Relaxed crystal structures

V5O6(BO3) (Cmc21), relaxed in r2SCAN+U:
{"group": "Cmc2_1", "cell": {"a": 6.021, "b": 15.772, "c": 8.188}, "sites": [["V", "4a", 0, 0.0563, 0], ["V", "4a", 0, 0.1979, 0.3678], ["V", "4a", 0, 0.2431, 0.0237], ["V", "8b", 0.2471, 0.3868, 0.2007], ["B", "4a", 0, 0.4878, 0.4674], ["O", "4a", 0, 0.0476, 0.6203], ["O", "4a", 0, 0.1424, 0.158], ["O", "4a", 0, 0.1658, 0.8382], ["O", "4a", 0, 0.3068, 0.261], ["O", "4a", 0, 0.4552, 0.0895], ["O", "8b", 0.1988, 0.4561, 0.4053], ["O", "8b", 0.2403, 0.1909, 0.5057]]}

HfV2O6 (C2/m), relaxed in HSE06:
{"group": "C2/m", "cell": {"a": 10.407, "b": 3.387, "c": 7.02, "beta": 97.12}, "sites": [["Hf", "2a", 0, 0, 0], ["V", "4i", 0.2568, 0, 0.6773], ["O", "4i", 0.1274, 0, 0.7938], ["O", "4i", 0.1927, 0, 0.4023], ["O", "4i", 0.4018, 0, 0.8723]]}

HfV2O6 (Pbcn), relaxed in HSE06:
{"group": "Pbcn", "cell": {"a": 13.921, "b": 5.254, "c": 4.998}, "sites": [["Hf", "4c", 0, 0.22, 0.25], ["V", "8d", 0.1692, 0.3242, 0.8101], ["O", "8d", 0.0886, 0.4301, 0.5332], ["O", "8d", 0.081, 0.087, 0.9299], ["O", "8d", 0.2623, 0.1448, 0.6778]]}

LiV4O10 (P1), relaxed in r2SCAN+U:
{"group": "P1", "cell": {"a": 5.608, "b": 6.65, "c": 7.168, "alpha": 78.68, "beta": 54.94, "gamma": 73.75}, "sites": [["Li", "1a", 0, 0, 0], ["V", "1a", 0.3613, 0.2449, 0.4671], ["V", "1a", 0.5949, 0.6916, 0.584], ["V", "1a", 0.717, 0.1366, 0.682], ["V", "1a", 1.2488, 0.7918, 0.3688], ["O", "1a", 0.254, 0.5166, 0.4247], ["O", "1a", 0.245, 0.7586, 0.7783], ["O", "1a", 0.3274, 0.1839, 0.7245], ["O", "1a", 0.6096, 0.7613, 0.3252], ["O", "1a", 0.7148, 0.1753, 0.2849], ["O", "1a", 0.711, 0.4306, 0.6027], ["O", "1a", 0.8172, 0.8434, 0.5878], ["O", "1a", 0.6883, 0.1089, 0.9194], ["O", "1a", 1.1552, 0.0853, 0.458], ["O", "1a", 1.2808, 0.8384, 0.1311]]}

LiV4O10 (P21), relaxed in r2SCAN+U:
{"group": "P2_1", "cell": {"a": 7.133, "b": 11.277, "c": 4.676, "beta": 91.95}, "sites": [["Li", "2a", 0.0556, 0.262, 0.1693], ["V", "2a", 0.1192, 0.6134, 0.3733], ["V", "2a", 0.119, 0.9138, 0.3806], ["V", "2a", 0.6249, 0.615, 0.4002], ["V", "2a", 0.6239, 0.9159, 0.3966], ["O", "2a", 0.1196, 0.7677, 0.5091], ["O", "2a", 0.634, 0.7661, 0.5199], ["O", "2a", 0.126, 0.0866, 0.477], ["O", "2a", 0.1249, 0.4436, 0.4791], ["O", "2a", 0.6224, 0.0854, 0.5162], ["O", "2a", 0.6258, 0.4444, 0.5225], ["O", "2a", 0.0942, 0.633, 0.0351], ["O", "2a", 0.0928, 0.8977, 0.0424], ["O", "2a", 0.634, 0.6221, 0.0632], ["O", "2a", 0.6344, 0.9081, 0.0602]]}
